Relaxed structures from a DFT study of B on Si's site next to a vacancy of N in Si2N2O (Cmc21)

They can include metastable forms, forms that only their symmetry keeps from distorting, and reference structures, such as a clean host or a free molecule. Many lattices were held, and may come from another functional. Learned potentials proposed many of the starting structures, and made any amorphous part.

A supercell with the defect (1 B, 31 N, 16 O and 31 Si atoms), relaxed in r2SCAN:
79
Lattice="8.8847 5.501 0 4.4423 -8.2515 4.8559 4.4423 2.7505 -9.7118" pbc="T T T"
Si 7.363 -0.815 -7.268
Si 6.024 1.955 -7.304
Si 10.441 4.653 -7.288
Si 11.754 1.876 -7.209
O 4.443 1.606 -7.106
O 8.856 4.376 -7.076
N 6.368 3.497 -6.584
N 6.964 0.712 -6.539
N 11.328 3.395 -6.506
N 15.294 3.447 -6.528
N 10.843 6.154 -6.53
N 10.919 0.587 -6.372
B 12.022 -2.369 -5.084
Si 5.996 -1.914 -4.862
Si 7.317 0.832 -4.86
Si 16.155 0.816 -4.856
Si 6.025 3.601 -4.893
Si 10.442 6.313 -4.867
Si 11.73 3.562 -4.845
O 13.184 -1.745 -4.672
Si 10.488 0.739 -4.677
O 8.851 -4.392 -4.583
O 8.897 1.1 -4.592
O 13.304 3.911 -4.637
N 11.39 -3.366 -4.215
N 6.372 -3.422 -4.094
N 6.896 -0.664 -4.097
N 15.711 -0.685 -4.101
N 6.415 2.095 -4.118
N 10.788 4.799 -4.102
N 11.411 2.058 -4.048
Si 10.479 -0.685 -2.57
Si 11.744 -3.498 -2.508
Si 6.042 -3.569 -2.408
Si 7.328 -0.821 -2.437
Si 16.18 -0.841 -2.44
Si 6.018 1.908 -2.445
Si 11.787 1.967 -2.38
Si 10.415 4.655 -2.429
O 8.922 -1.12 -2.324
O 4.454 1.493 -2.226
O 8.845 4.303 -2.189
O 13.355 1.641 -2.121
N 11.386 -1.974 -1.775
N 6.94 -4.835 -1.662
N 1.889 0.671 -1.702
N 6.961 0.681 -1.659
N 6.326 3.439 -1.695
N 11.395 3.472 -1.655
N 6.459 -2.081 -1.631
N 10.845 0.737 -1.646
Si 11.737 -1.881 -0.068
Si 7.319 -4.69 0.015
Si 6.055 -1.953 0.048
Si 2.899 -1.897 0.014
Si 1.54 0.846 -0.033
Si 7.314 0.812 0.027
Si 10.461 0.855 0.02
Si 5.927 3.555 -0.017
O 8.893 -4.368 0.238
O 13.315 -1.574 0.193
O 4.479 -1.608 0.253
O 8.884 1.169 0.272
N 6.942 -6.21 0.745
N 11.375 -3.395 0.713
N 10.824 -0.666 0.747
N 1.979 -0.64 0.743
N 6.361 2.055 0.747
N 6.425 -3.457 0.834
N 6.956 -0.704 0.813
N 11.412 2.089 0.771
Si 7.322 -6.391 2.405
Si 11.722 -3.575 2.402
Si 10.468 -0.81 2.424
Si 6.1 -3.646 2.539
O 4.492 -3.915 2.735
O 8.902 -1.129 2.716
N 11.382 -2.066 3.174
N 7.033 -4.917 3.254

A supercell with the defect (1 B, 31 N, 16 O and 31 Si atoms), relaxed in HSE06:
79
Lattice="8.8847 5.501 0 4.4423 -8.2515 4.8559 4.4423 2.7505 -9.7118" pbc="T T T"
Si 7.361 -0.813 -7.267
Si 6.026 1.957 -7.303
Si 10.445 4.655 -7.286
Si 11.751 1.877 -7.207
O 4.443 1.624 -7.116
O 8.858 4.394 -7.087
N 6.38 3.494 -6.58
N 6.952 0.709 -6.534
N 11.319 3.392 -6.5
N 15.306 3.443 -6.523
N 10.856 6.151 -6.526
N 10.931 0.584 -6.363
B 12.02 -2.375 -5.084
Si 6 -1.918 -4.86
Si 7.314 0.829 -4.858
Si 16.155 0.814 -4.854
Si 6.027 3.599 -4.892
Si 10.444 6.312 -4.866
Si 11.729 3.56 -4.843
O 13.187 -1.762 -4.683
Si 10.487 0.739 -4.673
O 8.853 -4.408 -4.594
O 8.895 1.081 -4.602
O 13.306 3.89 -4.646
N 11.385 -3.363 -4.212
N 6.387 -3.419 -4.089
N 6.884 -0.661 -4.092
N 15.703 -0.682 -4.096
N 6.426 2.099 -4.113
N 10.802 4.804 -4.097
N 11.398 2.062 -4.043
Si 10.48 -0.681 -2.569
Si 11.743 -3.496 -2.508
Si 6.044 -3.566 -2.407
Si 7.325 -0.819 -2.435
Si 16.178 -0.838 -2.438
Si 6.02 1.91 -2.444
Si 11.784 1.969 -2.378
Si 10.419 4.658 -2.429
O 8.92 -1.101 -2.335
O 4.455 1.512 -2.238
O 8.846 4.323 -2.204
O 13.354 1.659 -2.135
N 11.374 -1.976 -1.773
N 6.928 -4.838 -1.657
N 1.902 0.668 -1.697
N 6.949 0.677 -1.654
N 6.338 3.436 -1.69
N 6.469 -2.084 -1.626
N 10.857 0.733 -1.641
N 11.383 3.467 -1.649
Si 11.734 -1.884 -0.068
Si 7.316 -4.691 0.017
Si 6.056 -1.955 0.05
Si 2.896 -1.899 0.016
Si 1.545 0.845 -0.032
Si 7.312 0.809 0.029
Si 10.464 0.852 0.022
Si 5.93 3.552 -0.016
O 8.892 -4.387 0.226
O 4.478 -1.627 0.243
O 13.314 -1.596 0.181
O 8.885 1.148 0.262
N 11.362 -3.391 0.717
N 1.99 -0.636 0.748
N 6.928 -6.204 0.751
N 6.438 -3.453 0.84
N 6.942 -0.7 0.819
N 10.837 -0.663 0.752
N 6.374 2.059 0.752
N 11.4 2.092 0.777
Si 7.32 -6.387 2.405
Si 11.72 -3.572 2.402
Si 10.469 -0.809 2.425
Si 6.102 -3.643 2.541
O 4.493 -3.897 2.723
O 8.901 -1.112 2.702
N 11.37 -2.07 3.179
N 7.023 -4.92 3.259

A supercell with the defect (1 B, 31 N, 16 O and 31 Si atoms), relaxed in PBEsol:
79
Lattice="8.8847 5.501 0 4.4423 -8.2515 4.8559 4.4423 2.7505 -9.7118" pbc="T T T"
Si 7.367 -0.818 -7.271
Si 6.02 1.95 -7.307
Si 10.433 4.646 -7.292
Si 11.757 1.869 -7.21
O 4.443 1.568 -7.096
O 8.849 4.337 -7.063
N 6.347 3.501 -6.591
N 6.982 0.717 -6.547
N 11.339 3.396 -6.514
N 15.277 3.452 -6.538
N 10.825 6.155 -6.538
N 10.909 0.585 -6.376
B 12.018 -2.359 -5.083
Si 5.986 -1.907 -4.866
Si 7.326 0.836 -4.863
Si 16.152 0.821 -4.858
Si 6.023 3.607 -4.894
Si 10.436 6.318 -4.868
Si 11.73 3.566 -4.847
O 13.17 -1.72 -4.654
Si 10.496 0.729 -4.675
O 8.844 -4.366 -4.556
O 8.904 1.118 -4.568
O 13.299 3.951 -4.619
N 11.388 -3.357 -4.22
N 6.351 -3.422 -4.102
N 6.906 -0.664 -4.106
N 15.713 -0.685 -4.107
N 6.405 2.095 -4.125
N 11.432 2.051 -4.057
N 10.765 4.794 -4.109
Si 10.488 -0.691 -2.586
Si 11.743 -3.504 -2.51
Si 6.041 -3.573 -2.41
Si 7.339 -0.826 -2.444
Si 16.181 -0.848 -2.444
Si 6.014 1.901 -2.447
Si 11.795 1.962 -2.381
Si 10.407 4.649 -2.43
O 8.933 -1.154 -2.333
O 4.455 1.459 -2.207
O 8.842 4.266 -2.167
O 13.358 1.611 -2.092
N 11.403 -1.97 -1.782
N 6.959 -4.833 -1.67
N 1.868 0.676 -1.709
N 6.981 0.682 -1.667
N 10.832 0.737 -1.656
N 6.305 3.443 -1.704
N 11.412 3.477 -1.663
N 6.455 -2.079 -1.637
Si 11.741 -1.874 -0.072
Si 7.325 -4.685 0.014
Si 2.906 -1.889 0.011
Si 6.055 -1.948 0.045
Si 7.319 0.818 0.025
Si 1.53 0.854 -0.034
Si 10.457 0.862 0.016
Si 5.913 3.561 -0.02
O 13.314 -1.534 0.214
O 8.895 -4.334 0.264
O 4.483 -1.573 0.27
O 8.884 1.207 0.291
N 6.959 -6.213 0.738
N 11.394 -3.396 0.705
N 10.805 -0.668 0.738
N 1.968 -0.637 0.736
N 6.341 2.053 0.737
N 6.411 -3.459 0.828
N 6.975 -0.705 0.807
N 11.427 2.088 0.762
Si 7.326 -6.396 2.405
Si 11.725 -3.581 2.4
Si 10.463 -0.814 2.42
Si 6.097 -3.652 2.535
O 8.903 -1.16 2.74
O 4.491 -3.946 2.752
N 11.398 -2.063 3.165
N 7.044 -4.914 3.251

A supercell with the defect (1 B, 31 N, 16 O and 31 Si atoms), relaxed in RPBE:
79
Lattice="8.8847 5.501 0 4.4423 -8.2515 4.8559 4.4423 2.7505 -9.7118" pbc="T T T"
Si 7.371 -0.826 -7.272
Si 6.013 1.943 -7.308
Si 10.424 4.635 -7.294
Si 11.763 1.857 -7.209
O 4.442 1.516 -7.08
O 8.845 4.285 -7.052
N 7.007 0.723 -6.556
N 6.32 3.505 -6.599
N 11.36 3.396 -6.521
N 15.25 3.457 -6.548
N 10.797 6.157 -6.547
N 10.886 0.583 -6.38
B 12.027 -2.349 -5.084
Si 5.978 -1.897 -4.868
Si 7.332 0.848 -4.865
Si 16.155 0.83 -4.86
Si 6.015 3.618 -4.895
Si 10.429 6.326 -4.869
Si 11.734 3.573 -4.848
Si 10.491 0.736 -4.671
O 13.163 -1.675 -4.641
O 13.296 4.003 -4.604
O 8.842 -4.314 -4.541
O 8.905 1.172 -4.549
N 11.401 -3.357 -4.225
N 6.928 -0.667 -4.117
N 15.733 -0.688 -4.115
N 11.461 2.044 -4.065
N 6.377 2.091 -4.134
N 15.207 2.075 -4.111
N 10.736 4.788 -4.118
Si 10.484 -0.695 -2.594
Si 11.745 -3.511 -2.51
Si 6.035 -3.583 -2.411
Si 16.186 -0.858 -2.444
Si 7.346 -0.834 -2.448
Si 6.009 1.891 -2.448
Si 11.802 1.953 -2.381
Si 10.402 4.639 -2.431
O 8.937 -1.206 -2.331
O 4.456 1.408 -2.191
O 13.358 1.558 -2.073
O 8.843 4.215 -2.148
N 11.431 -1.963 -1.793
N 6.984 -4.83 -1.679
N 1.842 0.68 -1.719
N 7.008 0.686 -1.676
N 10.804 0.745 -1.665
N 6.282 3.446 -1.713
N 11.44 3.483 -1.673
N 6.432 -2.076 -1.645
Si 11.748 -1.863 -0.074
Si 7.331 -4.677 0.013
Si 2.913 -1.88 0.01
Si 6.05 -1.939 0.044
Si 7.326 0.827 0.024
Si 1.522 0.864 -0.037
Si 10.45 0.871 0.016
Si 5.906 3.569 -0.022
O 13.315 -1.481 0.232
O 8.893 -4.276 0.281
O 4.484 -1.52 0.289
O 8.884 1.259 0.31
N 6.989 -6.221 0.728
N 11.422 -3.4 0.695
N 10.777 -0.673 0.728
N 1.943 -0.642 0.727
N 6.317 2.047 0.728
N 6.382 -3.465 0.82
N 7.003 -0.711 0.799
N 11.453 2.084 0.754
Si 7.332 -6.408 2.403
Si 11.733 -3.59 2.399
Si 10.457 -0.824 2.419
Si 6.089 -3.663 2.534
O 4.487 -3.998 2.774
O 8.905 -1.215 2.758
N 7.065 -4.914 3.24
N 11.424 -2.059 3.156
